Relaxed surfaces of Cd3Zn5Br16 (P21/m)

Miller indices refer to the conventional cell with roughly a = 20.2 Å, b = 3.9 Å, c = 18.5 Å, beta = 90.3°. A slab's termination, or an adsorbate's site, needn't be the most stable one. Unless it was free, the lattice is the bulk crystal's, which may come from another functional.

A (001) slab (32 Br, 6 Cd and 10 Zn atoms), relaxed in r2SCAN+rVV10 with the first 15 atoms held:
48
Lattice="3.9156 0 0 0 19.7451 0 0 0 29.8584" pbc="T T F"
Br 2.937 0.979 14.079
Br 2.937 4.972 14.119
Br 2.937 8.916 14.161
Br 2.937 16.739 14.223
Br 2.937 12.873 14.257
Zn 2.937 2.965 15.498
Zn 2.937 18.779 15.549
Zn 2.937 6.927 15.568
Zn 2.937 10.862 15.624
Zn 2.937 14.819 15.708
Br 0.979 2.969 16.934
Br 0.979 6.92 17.002
Br 0.979 18.791 16.984
Br 0.979 10.852 17.06
Br 0.979 14.82 17.137
Br 2.937 2.507 7.26
Br 0.979 5.925 7.312
Br 0.979 18.921 7.514
Br 2.937 9.251 7.57
Br 0.979 12.509 7.829
Br 2.937 15.688 7.797
Cd 0.979 3.65 8.833
Cd 2.937 0.378 9.029
Cd 2.937 6.948 9.005
Cd 0.979 10.219 9.294
Cd 0.979 16.833 9.358
Cd 2.937 13.533 9.517
Br 2.937 4.683 10.492
Br 0.979 1.525 10.598
Br 0.979 7.914 10.74
Br 2.937 18.047 10.86
Br 2.937 11.229 10.984
Br 0.979 14.673 11.108
Br 2.937 1 19.71
Br 2.937 4.945 19.705
Br 2.937 8.895 19.74
Br 2.937 16.806 19.747
Br 2.937 12.837 19.764
Zn 0.979 1 21.147
Zn 0.979 4.946 21.142
Zn 0.979 8.895 21.175
Zn 0.979 12.842 21.197
Zn 0.979 16.8 21.181
Br 0.979 2.975 22.57
Br 0.979 6.909 22.582
Br 0.979 10.861 22.612
Br 0.979 14.827 22.608
Br 0.979 18.785 22.59

A (001) slab (32 Br, 6 Cd and 10 Zn atoms), relaxed in r2SCAN+rVV10:
48
Lattice="3.9156 0 0 0 19.7451 0 0 0 30.2745" pbc="T T F"
Br 2.937 2.298 7.134
Br 2.937 6.306 7.24
Br 2.937 10.239 7.327
Br 2.937 18.053 7.334
Br 2.937 14.172 7.416
Zn 0.979 2.309 8.571
Zn 0.979 6.282 8.68
Zn 0.979 10.218 8.766
Zn 0.979 18.088 8.774
Zn 0.979 14.173 8.856
Br 0.979 4.255 10.026
Br 0.979 0.4 10.074
Br 0.979 8.218 10.157
Br 0.979 12.162 10.23
Br 0.979 16.162 10.269
Br 2.937 2.455 13.116
Br 0.979 5.945 13.259
Br 0.979 18.825 13.455
Br 2.937 9.262 13.557
Br 2.937 15.627 13.809
Br 0.979 12.503 13.901
Cd 0.979 3.617 14.684
Cd 2.937 0.336 14.918
Cd 2.937 6.937 14.966
Cd 0.979 10.192 15.309
Cd 0.979 16.793 15.357
Cd 2.937 13.512 15.59
Br 2.937 4.626 16.373
Br 0.979 1.502 16.465
Br 0.979 7.867 16.718
Br 2.937 18.049 16.819
Br 2.937 11.184 17.016
Br 0.979 14.674 17.159
Br 2.937 0.967 20.005
Br 2.937 4.967 20.045
Br 2.937 8.911 20.117
Br 2.937 12.874 20.249
Br 2.937 16.729 20.201
Zn 2.937 2.956 21.419
Zn 2.937 6.911 21.509
Zn 2.937 18.786 21.501
Zn 2.937 10.847 21.594
Zn 2.937 14.82 21.704
Br 0.979 2.957 22.859
Br 0.979 6.89 22.947
Br 0.979 18.821 22.941
Br 0.979 10.823 23.034
Br 0.979 14.831 23.141
